Relaxed structures from a DFT study of interstitial H at the Si core of the basal 30° Shockley partial in SiC (P63mc)

They can include metastable forms and reference structures, such as a clean host or a free molecule. Learned potentials proposed many of the starting structures, and made any amorphous part.

The defect in the dipole's cell (C448HSi448, charge +1), relaxed in r2SCAN:
897
Lattice="19.1785 -20.1684 -0.681 18.2296 20.1684 0.7312 0 0 12.3107" pbc="T T T"
Si 11.869 0.265 0.047
Si 17.145 0.311 0.034
Si 20.81 -2.202 0.136
C 15.396 -0.33 0.089
C 17.269 -17.957 0.187
Si 20.836 -17.332 0.193
C 20.888 -15.442 0.248
C 20.895 -5.355 0.244
Si 19.103 -4.731 0.231
C 19.049 -2.836 0.16
C 24.428 -2.802 0.19
Si 15.491 -2.219 0.195
Si 26.203 -2.143 0.203
C 15.552 -15.434 0.282
Si 19.115 -14.808 0.259
C 19.141 -12.913 0.29
C 24.502 -12.927 0.313
Si 15.587 -12.286 0.324
Si 20.926 -12.29 0.291
C 15.593 -10.403 0.325
C 20.932 -10.398 0.303
Si 17.37 -9.771 0.302
Si 22.714 -9.765 0.324
C 17.363 -7.879 0.285
C 22.706 -7.863 0.318
Si 15.583 -7.26 0.299
Si 20.917 -7.247 0.285
C 15.563 -5.375 0.273
Si 13.782 -4.755 0.312
Si 24.47 -4.702 0.281
C 13.743 -2.863 0.277
Si 10.25 -2.318 0.338
C 13.806 -12.902 0.364
C 10.257 -10.39 0.428
C 26.288 -10.404 0.384
Si 12.037 -9.772 0.376
Si 28.071 -9.771 0.45
C 12.034 -7.892 0.357
Si 10.253 -7.284 0.418
Si 26.284 -7.218 0.392
C 10.25 -5.413 0.422
C 26.279 -5.304 0.36
C 28.067 -7.856 0.475
Si 8.479 -4.784 0.496
Si 29.895 -4.701 0.539
C 8.486 -2.906 0.535
C 31.672 -5.349 0.592
C 29.936 -2.798 0.595
Si 4.998 -2.222 0.649
Si 8.667 0.247 0.592
C 3.219 -2.845 0.664
Si 31.752 -2.192 0.683
C 5.073 -0.328 0.748
C 31.87 -0.295 0.828
Si 3.325 0.312 0.775
Si 35.421 0.322 0.829
Si 30.133 0.349 0.905
C 3.425 2.202 0.872
Si 7.051 2.787 0.937
C 8.848 2.114 0.989
C 30.197 2.245 1.019
Si 33.743 2.848 0.957
C 7.09 4.685 0.995
Si 5.304 5.337 0.963
Si 7.112 7.858 1.04
Si 28.478 2.98 1.137
Si 10.698 5.295 1.122
Si 32.021 5.379 1.068
C 10.69 7.211 1.123
C 28.49 4.832 1.161
Si 26.709 5.426 1.243
C 26.708 7.3 1.233
Si 12.473 7.851 1.206
Si 28.487 7.909 1.173
C 12.465 9.753 1.215
Si 24.926 10.401 1.229
C 24.929 12.281 1.224
Si 12.473 12.921 1.246
C 24.991 2.249 1.315
C 12.498 4.683 1.259
C 23.18 4.754 1.325
Si 16.077 5.349 1.329
Si 21.401 5.375 1.345
C 16.053 7.246 1.284
C 21.384 7.265 1.311
Si 17.828 7.876 1.305
Si 23.152 7.9 1.286
C 17.818 9.765 1.292
C 23.149 9.777 1.267
Si 14.249 10.388 1.261
Si 19.596 10.399 1.293
C 14.253 12.291 1.28
C 19.603 12.292 1.299
Si 17.828 12.915 1.307
Si 23.158 12.909 1.27
C 17.852 14.805 1.337
C 23.174 14.792 1.3
Si 16.082 15.437 1.335
Si 21.41 15.431 1.336
Si 25.036 0.345 1.423
C 14.342 2.189 1.424
C 19.708 2.215 1.434
Si 12.524 2.785 1.355
Si 17.917 2.837 1.43
Si 23.217 2.868 1.375
C 17.866 4.726 1.361
C 16.13 17.334 1.393
Si 17.923 17.963 1.413
C 23.315 -0.301 1.52
Si 19.804 0.32 1.541
C 18 19.859 1.489
C 18.06 -0.323 1.58
Si 14.453 0.298 1.602
C 19.93 -17.96 1.717
Si 18.168 -17.328 1.736
C 16.394 -2.847 1.734
C 21.724 -2.826 1.697
Si 18.149 -2.211 1.689
Si 23.49 -2.186 1.691
C 12.664 -0.352 1.695
C 18.215 -15.44 1.791
Si 16.448 -14.804 1.822
Si 21.794 -14.815 1.796
C 21.819 -12.916 1.828
Si 18.253 -12.289 1.834
C 18.26 -10.402 1.84
Si 20.039 -9.769 1.838
C 14.695 -7.88 1.847
C 20.031 -7.872 1.826
Si 18.248 -7.253 1.817
C 18.226 -5.365 1.782
C 23.58 -5.337 1.82
Si 16.441 -4.739 1.794
Si 21.779 -4.722 1.777
C 27.206 -2.728 1.812
Si 12.829 -2.234 1.808
C 16.471 -12.913 1.854
Si 12.926 -12.271 1.914
Si 23.607 -12.295 1.85
C 12.928 -10.397 1.907
C 23.61 -10.397 1.869
Si 14.704 -9.77 1.867
Si 25.394 -9.763 1.914
C 25.388 -7.849 1.921
Si 12.914 -7.265 1.884
Si 23.596 -7.234 1.861
C 12.895 -5.379 1.868
Si 11.114 -4.758 1.944
Si 27.191 -4.662 1.902
Si 9.364 -9.773 1.976
C 9.362 -7.899 1.963
Si 7.589 -7.275 2.023
Si 28.967 -7.228 2.031
C 7.598 -5.401 2.045
C 28.976 -5.319 2.047
C 11.068 -2.832 1.951
Si 5.838 -4.75 2.105
Si 7.665 -2.259 2.117
Si 29.048 -2.164 2.138
Si 32.584 -4.725 2.155
C 5.876 -2.856 2.163
C 32.634 -2.826 2.218
Si 2.348 -2.209 2.214
C 7.826 -0.367 2.195
Si 34.435 -2.202 2.26
C 2.418 -0.314 2.291
Si 0.666 0.319 2.312
Si 6.025 0.287 2.276
C 29.258 -0.293 2.447
C 34.524 -0.306 2.356
Si 32.773 0.331 2.388
Si 27.612 0.55 2.357
C 6.125 2.174 2.444
Si 4.345 2.819 2.428
C 32.846 2.22 2.489
C 4.395 4.713 2.486
Si 9.781 2.726 2.619
Si 31.097 2.865 2.558
C 9.792 4.645 2.625
C 31.125 4.751 2.612
Si 8.001 5.308 2.559
C 8.008 7.221 2.584
C 27.616 2.382 2.69
Si 29.373 5.426 2.69
C 29.377 7.298 2.704
Si 9.793 7.848 2.652
C 9.787 9.755 2.679
Si 11.57 10.39 2.744
Si 25.851 2.922 2.818
C 25.825 4.792 2.799
Si 13.395 5.328 2.8
Si 24.052 5.4 2.846
C 13.376 7.23 2.76
C 24.043 7.283 2.822
Si 15.154 7.865 2.811
Si 20.493 7.885 2.848
Si 25.816 7.907 2.779
C 15.144 9.759 2.806
C 20.486 9.77 2.83
C 25.815 9.778 2.76
Si 16.926 10.394 2.829
Si 22.262 10.403 2.811
C 11.57 12.3 2.77
C 16.932 12.291 2.841
C 22.267 12.291 2.811
Si 15.153 12.914 2.829
Si 20.495 12.915 2.839
C 25.986 -0.274 2.927
C 11.607 2.135 2.897
C 22.363 2.228 2.938
C 15.192 4.713 2.868
C 20.53 4.735 2.897
Si 18.745 5.361 2.892
C 18.722 7.255 2.851
C 15.178 14.807 2.859
C 20.516 14.801 2.869
Si 18.749 15.435 2.886
C 18.793 17.33 2.942
C 17.039 2.205 2.978
Si 15.239 2.824 2.952
Si 20.578 2.848 2.958
C 15.405 -0.334 3.134
C 20.705 -0.313 3.103
Si 17.15 0.31 3.093
Si 22.449 0.335 3.053
C 19.051 -2.834 3.242
Si 20.814 -2.202 3.218
C 17.27 -17.957 3.265
Si 20.837 -17.333 3.269
C 20.888 -15.443 3.325
Si 19.115 -14.809 3.335
C 15.564 -5.376 3.347
C 20.896 -5.354 3.324
Si 19.104 -4.73 3.31
C 13.744 -2.867 3.334
C 24.44 -2.796 3.263
Si 15.492 -2.222 3.26
Si 26.219 -2.126 3.262
Si 11.792 0.254 3.296
C 15.552 -15.435 3.361
C 13.806 -12.904 3.441
C 19.141 -12.914 3.367
C 24.5 -12.924 3.391
Si 15.587 -12.287 3.4
Si 20.927 -12.29 3.368
C 15.593 -10.404 3.4
C 20.932 -10.398 3.38
Si 17.37 -9.772 3.379
Si 22.714 -9.765 3.402
C 12.033 -7.893 3.434
C 17.362 -7.879 3.361
C 22.706 -7.863 3.397
Si 15.583 -7.261 3.377
Si 20.918 -7.246 3.363
C 26.283 -5.298 3.435
Si 13.783 -4.758 3.385
Si 24.475 -4.696 3.356
C 10.257 -10.391 3.507
C 26.288 -10.404 3.462
Si 12.037 -9.773 3.452
Si 28.071 -9.771 3.527
Si 10.253 -7.286 3.486
Si 26.286 -7.214 3.469
C 10.248 -5.416 3.492
C 28.067 -7.856 3.552
Si 8.476 -4.79 3.585
Si 29.898 -4.706 3.62
C 8.474 -2.917 3.646
Si 10.229 -2.316 3.598
C 31.674 -5.352 3.671
C 3.219 -2.844 3.736
C 29.944 -2.808 3.682
Si 4.999 -2.222 3.718
Si 31.758 -2.193 3.764
C 5.082 -0.327 3.791
Si 3.329 0.312 3.832
Si 8.594 0.262 3.841
C 31.881 -0.297 3.916
Si 35.424 0.321 3.911
C 3.427 2.201 3.946
Si 30.142 0.346 3.984
Si 7.036 2.802 4.022
Si 33.743 2.847 4.034
Si 5.3 5.342 4.042
C 8.812 2.138 4.085
C 30.209 2.237 4.103
C 7.082 4.695 4.075
Si 32.021 5.377 4.144
Si 7.112 7.858 4.117
C 10.218 -0.507 4.16
H 27.446 0.562 4.177
Si 28.488 2.948 4.217
C 28.488 4.81 4.243
Si 10.7 5.296 4.196
C 10.691 7.211 4.199
C 12.504 4.688 4.33
Si 26.711 5.418 4.318
C 26.709 7.294 4.311
Si 12.473 7.851 4.283
Si 28.487 7.908 4.252
C 12.465 9.753 4.293
C 23.15 9.776 4.344
Si 14.249 10.388 4.338
Si 24.926 10.401 4.306
C 24.929 12.282 4.3
Si 12.474 12.919 4.323
Si 23.158 12.91 4.345
C 25.02 2.256 4.397
Si 12.537 2.795 4.426
C 17.866 4.724 4.438
C 23.188 4.751 4.403
Si 16.076 5.348 4.407
Si 21.406 5.373 4.422
C 16.053 7.245 4.362
C 21.386 7.264 4.389
Si 17.828 7.876 4.383
Si 23.154 7.898 4.363
C 17.818 9.765 4.37
Si 19.596 10.399 4.37
C 14.254 12.29 4.358
C 19.603 12.292 4.377
Si 17.828 12.914 4.385
C 17.852 14.804 4.416
C 23.174 14.792 4.373
Si 16.082 15.437 4.414
Si 21.41 15.431 4.411
Si 25.12 0.366 4.497
C 14.358 2.191 4.496
C 19.707 2.214 4.511
Si 17.915 2.835 4.508
Si 23.232 2.865 4.453
C 16.131 17.333 4.473
Si 17.923 17.963 4.492
C 23.382 -0.294 4.608
Si 19.8 0.32 4.622
C 18.001 19.858 4.572
C 18.046 -0.32 4.66
Si 14.537 0.297 4.664
C 19.934 -17.961 4.795
Si 18.17 -17.33 4.813
C 16.385 -2.842 4.813
C 21.738 -2.82 4.775
Si 18.144 -2.209 4.767
Si 23.51 -2.182 4.768
C 12.848 -0.367 4.752
C 18.216 -15.44 4.869
Si 16.449 -14.804 4.899
Si 21.79 -14.812 4.874
C 16.471 -12.912 4.931
C 21.818 -12.914 4.906
Si 18.253 -12.289 4.911
Si 23.607 -12.295 4.928
C 18.26 -10.402 4.917
C 23.61 -10.397 4.947
Si 14.708 -9.776 4.945
Si 20.039 -9.768 4.916
C 14.706 -7.894 4.925
C 20.03 -7.872 4.904
Si 18.246 -7.253 4.895
Si 23.598 -7.233 4.938
C 12.928 -5.419 4.945
C 18.223 -5.364 4.86
C 23.584 -5.335 4.897
Si 16.436 -4.737 4.872
Si 21.784 -4.718 4.854
C 27.206 -2.713 4.896
Si 12.874 -2.261 4.882
Si 12.925 -12.273 4.991
C 12.928 -10.397 4.984
Si 25.394 -9.762 4.991
C 9.365 -7.891 5.041
C 25.389 -7.848 4.997
Si 12.93 -7.285 4.961
Si 11.154 -4.837 5.018
Si 27.191 -4.657 4.979
C 11.168 -3.008 5.021
Si 9.366 -9.769 5.054
Si 7.588 -7.277 5.102
Si 28.966 -7.229 5.109
C 7.59 -5.405 5.125
C 28.975 -5.32 5.126
Si 5.828 -4.756 5.183
Si 32.584 -4.727 5.233
C 5.843 -2.87 5.242
Si 7.602 -2.251 5.199
Si 29.048 -2.163 5.214
C 32.635 -2.828 5.3
Si 2.355 -2.209 5.292
Si 34.435 -2.203 5.34
C 7.614 -0.358 5.295
C 2.437 -0.314 5.368
C 34.527 -0.308 5.439
Si 0.676 0.317 5.391
Si 5.929 0.303 5.367
C 29.271 -0.287 5.533
Si 32.778 0.33 5.468
C 6.101 2.188 5.524
Si 4.334 2.831 5.508
Si 27.643 0.552 5.615
C 32.851 2.219 5.57
Si 31.106 2.867 5.635
C 4.388 4.72 5.564
Si 8.003 5.309 5.636
Si 9.8 2.739 5.687
C 9.797 4.652 5.702
C 31.127 4.751 5.691
C 8.009 7.221 5.662
Si 9.793 7.847 5.73
C 27.629 2.377 5.818
Si 29.373 5.418 5.768
C 13.374 7.228 5.839
C 29.376 7.292 5.782
C 9.788 9.754 5.756
C 25.817 9.778 5.837
Si 11.57 10.39 5.822
C 11.57 12.3 5.848
C 10.244 -0.516 5.899
Si 25.854 2.927 5.912
C 15.19 4.712 5.949
C 25.83 4.792 5.881
Si 13.393 5.325 5.88
Si 24.054 5.4 5.925
C 18.723 7.255 5.928
C 24.045 7.282 5.901
Si 15.154 7.864 5.888
Si 20.494 7.885 5.925
Si 25.818 7.906 5.856
C 15.144 9.758 5.884
C 20.487 9.77 5.908
Si 16.925 10.393 5.906
Si 22.262 10.404 5.888
C 16.932 12.29 5.919
C 22.269 12.292 5.889
Si 15.154 12.913 5.907
Si 20.496 12.915 5.916
C 15.179 14.806 5.937
C 20.518 14.802 5.947
C 11.638 2.154 5.956
C 22.367 2.229 6.011
Si 15.235 2.823 6.032
Si 20.579 2.848 6.032
C 20.531 4.735 5.973
Si 18.746 5.361 5.969
Si 18.751 15.436 5.964
C 18.797 17.331 6.021
C 26.053 -0.256 6.132
Si 22.468 0.337 6.127
C 17.036 2.206 6.059
C 15.396 -0.33 6.244
C 20.719 -0.311 6.175
Si 11.868 0.265 6.203
Si 17.145 0.311 6.189
C 17.272 -17.957 6.344
Si 20.836 -17.333 6.349
C 19.056 -2.833 6.317
C 24.45 -2.79 6.344
Si 20.82 -2.2 6.293
C 15.554 -15.434 6.439
C 20.888 -15.442 6.403
Si 19.115 -14.808 6.413
C 19.141 -12.913 6.445
Si 20.927 -12.29 6.446
C 17.362 -7.879 6.44
Si 20.918 -7.245 6.44
C 15.563 -5.375 6.428
C 20.898 -5.352 6.4
Si 19.105 -4.729 6.386
Si 24.478 -4.695 6.434
C 13.743 -2.863 6.432
Si 15.491 -2.219 6.35
Si 26.234 -2.139 6.371
C 13.807 -12.903 6.519
C 24.502 -12.927 6.469
Si 15.587 -12.286 6.479
C 15.593 -10.403 6.48
C 20.933 -10.398 6.458
C 26.288 -10.404 6.539
Si 12.037 -9.773 6.531
Si 17.37 -9.771 6.457
Si 22.714 -9.764 6.479
C 12.033 -7.892 6.512
C 22.706 -7.861 6.473
Si 15.583 -7.26 6.455
Si 26.286 -7.216 6.545
C 26.283 -5.3 6.511
Si 13.782 -4.755 6.468
Si 10.25 -2.318 6.493
C 10.257 -10.391 6.583
Si 28.071 -9.771 6.605
C 28.067 -7.857 6.63
Si 10.253 -7.284 6.573
C 10.249 -5.413 6.577
C 31.673 -5.352 6.749
Si 8.479 -4.784 6.651
Si 29.896 -4.709 6.697
C 8.486 -2.906 6.69
Si 8.667 0.247 6.747
C 3.219 -2.845 6.82
C 29.938 -2.809 6.759
Si 4.998 -2.222 6.805
Si 31.756 -2.195 6.844
C 5.073 -0.328 6.903
Si 3.325 0.312 6.931
C 31.879 -0.298 7.001
Si 35.425 0.321 6.99
C 3.425 2.202 7.027
Si 30.155 0.36 7.051
C 8.848 2.114 7.144
Si 7.051 2.787 7.093
Si 33.746 2.848 7.113
Si 5.304 5.337 7.119
C 30.221 2.243 7.187
C 7.09 4.684 7.151
Si 32.023 5.378 7.223
Si 7.112 7.858 7.195
Si 28.509 2.956 7.31
C 28.49 4.81 7.333
Si 10.698 5.296 7.277
C 10.69 7.211 7.279
Si 28.488 7.908 7.33
C 12.498 4.683 7.414
Si 26.712 5.42 7.401
C 16.053 7.246 7.439
C 26.71 7.294 7.39
Si 12.473 7.851 7.361
Si 23.153 7.898 7.441
C 12.465 9.753 7.37
C 17.818 9.765 7.448
C 23.15 9.776 7.422
Si 14.249 10.388 7.416
Si 19.596 10.399 7.448
Si 24.926 10.401 7.384
C 14.253 12.29 7.436
C 24.929 12.28 7.379
Si 12.473 12.919 7.401
Si 23.158 12.909 7.425
C 25 2.266 7.48
Si 12.524 2.785 7.51
Si 23.217 2.872 7.532
C 17.866 4.726 7.515
C 23.183 4.755 7.481
Si 16.077 5.349 7.484
Si 21.402 5.375 7.5
C 21.385 7.265 7.466
Si 17.828 7.876 7.46
C 19.603 12.292 7.455
Si 17.828 12.914 7.463
C 17.852 14.804 7.493
C 23.174 14.791 7.456
Si 16.082 15.436 7.491
Si 21.41 15.431 7.491
Si 25.101 0.386 7.607
C 14.341 2.189 7.579
C 19.708 2.216 7.585
Si 17.917 2.837 7.584
C 16.132 17.333 7.552
Si 17.924 17.963 7.57
C 18.003 19.858 7.648
C 18.061 -0.322 7.732
C 23.378 -0.292 7.695
Si 19.807 0.321 7.693
Si 18.15 -2.21 7.843
Si 23.51 -2.183 7.848
Si 14.451 0.298 7.757
C 19.932 -17.96 7.874
Si 18.17 -17.328 7.892
C 18.216 -15.439 7.947
C 18.226 -5.364 7.937
Si 16.441 -4.739 7.949
Si 21.783 -4.718 7.932
C 16.395 -2.846 7.889
C 21.738 -2.819 7.853
C 12.663 -0.352 7.85
Si 16.45 -14.803 7.978
Si 21.794 -14.815 7.951
C 16.472 -12.912 8.009
C 21.819 -12.916 7.983
Si 18.254 -12.289 7.989
Si 23.607 -12.295 8.005
C 18.261 -10.401 7.995
C 23.61 -10.397 8.024
Si 14.704 -9.77 8.022
Si 20.039 -9.768 7.993
C 14.695 -7.88 8.003
C 20.031 -7.872 7.98
Si 12.914 -7.265 8.039
Si 18.248 -7.253 7.972
Si 23.598 -7.233 8.016
C 12.894 -5.379 8.023
C 23.584 -5.333 7.974
C 27.197 -2.737 7.983
Si 12.828 -2.234 7.963
Si 12.927 -12.272 8.069
C 12.928 -10.397 8.062
Si 9.364 -9.772 8.131
Si 25.394 -9.763 8.068
C 9.362 -7.898 8.118
C 25.388 -7.849 8.074
Si 11.114 -4.758 8.099
Si 27.187 -4.671 8.061
C 11.067 -2.832 8.106
Si 7.589 -7.275 8.178
Si 28.966 -7.231 8.188
C 7.598 -5.4 8.2
C 28.973 -5.322 8.204
Si 5.838 -4.75 8.26
Si 32.583 -4.726 8.312
C 5.876 -2.856 8.318
Si 7.665 -2.259 8.272
Si 29.024 -2.181 8.281
C 32.632 -2.827 8.379
Si 2.348 -2.209 8.37
Si 34.435 -2.203 8.418
C 7.826 -0.367 8.35
C 2.419 -0.314 8.447
Si 6.026 0.287 8.432
C 29.167 -0.275 8.537
C 34.523 -0.307 8.519
Si 0.668 0.319 8.469
Si 32.773 0.333 8.549
C 6.125 2.174 8.599
Si 4.345 2.819 8.584
C 4.395 4.713 8.642
C 32.852 2.22 8.651
Si 31.11 2.872 8.72
Si 8.001 5.308 8.714
C 8.008 7.221 8.739
Si 9.781 2.726 8.775
C 9.792 4.645 8.78
C 31.13 4.754 8.77
Si 9.793 7.847 8.807
C 9.787 9.754 8.834
Si 27.611 0.544 8.892
C 27.596 2.339 8.867
Si 29.377 5.425 8.85
C 13.376 7.23 8.915
C 29.378 7.297 8.859
Si 25.817 7.907 8.934
C 25.816 9.777 8.915
Si 11.57 10.389 8.9
C 11.569 12.299 8.926
Si 25.823 2.931 8.997
C 15.192 4.713 9.023
C 25.827 4.793 8.961
Si 13.395 5.328 8.955
Si 18.743 5.362 9.047
Si 24.049 5.402 9.005
C 18.721 7.255 9.006
C 24.044 7.283 8.979
Si 15.154 7.865 8.966
Si 20.492 7.886 9.002
C 15.144 9.759 8.962
C 20.486 9.771 8.985
Si 16.925 10.394 8.984
Si 22.261 10.403 8.965
C 16.932 12.291 8.997
C 22.267 12.29 8.966
Si 15.153 12.913 8.984
Si 20.495 12.915 8.994
C 15.178 14.807 9.015
C 20.516 14.801 9.024
Si 18.75 15.435 9.041
C 11.608 2.135 9.052
C 17.038 2.206 9.132
C 22.355 2.231 9.089
Si 15.239 2.824 9.106
Si 20.572 2.85 9.11
C 20.527 4.737 9.051
C 18.794 17.329 9.099
C 20.703 -0.312 9.248
C 26.041 -0.265 9.208
Si 17.148 0.31 9.245
Si 22.445 0.338 9.206
C 15.404 -0.335 9.287
C 17.272 -17.957 9.422
Si 20.838 -17.333 9.425
C 19.052 -2.834 9.396
C 24.445 -2.792 9.426
Si 15.491 -2.222 9.414
Si 20.815 -2.2 9.37
C 15.555 -15.433 9.517
C 20.889 -15.442 9.48
Si 19.116 -14.808 9.491
C 19.142 -12.913 9.523
C 24.5 -12.924 9.546
Si 20.927 -12.29 9.523
C 20.933 -10.398 9.535
Si 17.37 -9.771 9.534
C 17.363 -7.879 9.516
Si 15.583 -7.26 9.532
Si 20.918 -7.246 9.517
C 15.563 -5.376 9.502
C 20.897 -5.353 9.477
Si 13.783 -4.758 9.54
Si 19.104 -4.729 9.464
Si 24.475 -4.699 9.514
C 13.743 -2.867 9.488
Si 26.23 -2.158 9.46
Si 11.792 0.254 9.451
C 13.808 -12.902 9.597
Si 15.588 -12.285 9.556
C 15.593 -10.403 9.555
C 26.288 -10.404 9.617
Si 12.038 -9.772 9.607
Si 22.714 -9.765 9.556
C 12.034 -7.892 9.589
C 22.706 -7.862 9.55
Si 10.253 -7.285 9.641
Si 26.284 -7.219 9.625
C 10.248 -5.416 9.648
C 26.28 -5.305 9.592
C 10.257 -10.388 9.661
Si 28.071 -9.772 9.683
C 28.067 -7.858 9.708
Si 8.476 -4.79 9.74
C 31.669 -5.348 9.826
Si 29.891 -4.702 9.774
C 8.474 -2.917 9.801
C 29.925 -2.791 9.833
Si 10.229 -2.316 9.753
C 3.22 -2.844 9.891
Si 5 -2.221 9.874
Si 31.744 -2.193 9.918
C 5.082 -0.327 9.946
Si 3.33 0.312 9.988
Si 8.594 0.262 9.996
C 31.837 -0.292 10.064
Si 35.425 0.322 10.067
C 3.428 2.202 10.102
Si 30.102 0.374 10.155
C 8.812 2.138 10.241
Si 7.037 2.802 10.178
Si 33.747 2.85 10.192
C 7.082 4.695 10.23
Si 5.3 5.342 10.197
C 10.218 -0.507 10.316
C 30.2 2.252 10.256
Si 32.024 5.38 10.302
Si 7.112 7.858 10.273
Si 28.479 2.95 10.399
C 28.484 4.808 10.396
Si 10.7 5.296 10.351
C 10.691 7.211 10.355
Si 12.473 7.851 10.438
Si 28.487 7.912 10.406
C 12.465 9.753 10.448
C 12.504 4.688 10.485
Si 26.708 5.424 10.48
C 16.052 7.245 10.517
C 21.383 7.266 10.544
C 26.71 7.298 10.467
Si 17.827 7.876 10.538
Si 23.152 7.9 10.519
C 17.818 9.765 10.525
C 23.15 9.777 10.499
Si 14.249 10.389 10.494
Si 19.596 10.399 10.526
Si 24.926 10.402 10.461
C 14.252 12.291 10.513
C 19.603 12.292 10.533
C 24.929 12.282 10.455
Si 12.472 12.921 10.479
Si 17.828 12.914 10.541
Si 23.158 12.91 10.501
C 23.174 14.792 10.528
C 24.984 2.26 10.554
Si 12.537 2.795 10.581
Si 23.209 2.872 10.609
C 17.864 4.725 10.593
C 23.179 4.756 10.558
Si 16.075 5.348 10.562
Si 21.4 5.377 10.578
C 17.852 14.804 10.571
Si 16.082 15.436 10.569
Si 21.41 15.431 10.567
C 16.132 17.333 10.629
Si 17.924 17.963 10.648
Si 25.069 0.373 10.691
C 14.358 2.191 10.651
C 19.702 2.215 10.664
Si 17.912 2.836 10.662
C 18.002 19.859 10.728
C 18.039 -0.321 10.811
C 23.342 -0.293 10.753
Si 14.537 0.297 10.819
Si 19.791 0.32 10.77
C 21.73 -2.822 10.929
Si 18.141 -2.21 10.921
Si 23.497 -2.18 10.925
C 12.848 -0.367 10.907
C 19.935 -17.96 10.951
Si 18.171 -17.328 10.969
C 18.217 -15.439 11.025
Si 21.791 -14.812 11.03
Si 18.246 -7.253 11.05
C 18.222 -5.364 11.014
Si 16.436 -4.738 11.027
Si 21.781 -4.72 11.009
C 16.383 -2.843 10.967
Si 12.874 -2.261 11.037
Si 16.45 -14.803 11.056
C 16.471 -12.911 11.087
C 21.817 -12.914 11.061
Si 12.926 -12.27 11.146
Si 18.254 -12.289 11.067
Si 23.607 -12.295 11.084
C 12.929 -10.395 11.14
C 18.26 -10.401 11.073
C 23.61 -10.397 11.102
Si 14.709 -9.775 11.1
Si 20.039 -9.769 11.071
Si 25.394 -9.764 11.147
C 14.706 -7.893 11.08
C 20.03 -7.872 11.058
Si 12.931 -7.285 11.117
Si 23.597 -7.235 11.093
C 12.928 -5.418 11.1
C 23.581 -5.337 11.051
Si 27.187 -4.67 11.141
C 27.194 -2.739 11.06
Si 9.366 -9.768 11.209
C 9.365 -7.89 11.196
C 25.387 -7.85 11.153
Si 11.154 -4.837 11.174
C 11.168 -3.008 11.176
Si 7.588 -7.277 11.257
Si 28.966 -7.23 11.265
C 7.59 -5.405 11.281
C 28.973 -5.32 11.281
Si 5.828 -4.756 11.338
Si 32.582 -4.724 11.387
C 5.843 -2.87 11.398
C 32.631 -2.825 11.45
Si 7.602 -2.251 11.354
Si 2.355 -2.209 11.447
Si 29.018 -2.155 11.371
Si 34.432 -2.202 11.492
C 7.615 -0.358 11.451
C 2.438 -0.314 11.523
Si 0.677 0.318 11.545
Si 5.929 0.303 11.523
C 29.15 -0.259 11.644
C 34.516 -0.306 11.586
Si 32.764 0.334 11.618
C 6.101 2.188 11.679
C 32.845 2.222 11.722
Si 4.334 2.831 11.664
C 4.388 4.72 11.72
Si 9.8 2.739 11.842
Si 31.1 2.871 11.796
C 31.126 4.755 11.844
Si 8.003 5.309 11.791
C 8.008 7.221 11.817
C 27.584 2.382 11.926
C 9.797 4.652 11.857
Si 29.374 5.428 11.92
C 29.378 7.299 11.932
Si 9.793 7.847 11.885
C 9.788 9.754 11.912
C 25.819 4.801 12.036
Si 13.393 5.325 12.036
C 13.374 7.228 11.994
Si 15.154 7.864 12.044
Si 25.816 7.909 12.012
C 15.143 9.758 12.039
C 25.816 9.781 11.992
Si 11.57 10.39 11.977
Si 22.262 10.404 12.043
C 11.569 12.3 12.003
C 22.269 12.292 12.044
C 10.245 -0.516 12.055
C 11.639 2.154 12.112
Si 25.828 2.936 12.061
C 15.19 4.712 12.104
C 20.527 4.737 12.128
Si 18.743 5.362 12.124
Si 24.046 5.406 12.082
C 18.721 7.255 12.084
C 24.041 7.286 12.056
Si 20.492 7.886 12.08
C 20.486 9.771 12.063
Si 16.925 10.394 12.062
C 16.931 12.291 12.074
Si 15.153 12.914 12.062
Si 20.496 12.916 12.072
C 15.177 14.808 12.092
C 20.518 14.802 12.102
Si 18.751 15.436 12.119
C 25.937 -0.286 12.202
C 17.037 2.206 12.215
C 22.352 2.23 12.168
Si 15.235 2.823 12.188
Si 20.571 2.849 12.189
C 18.798 17.331 12.176
C 20.693 -0.314 12.322
Si 22.431 0.335 12.275
Si 27.577 0.562 12.294
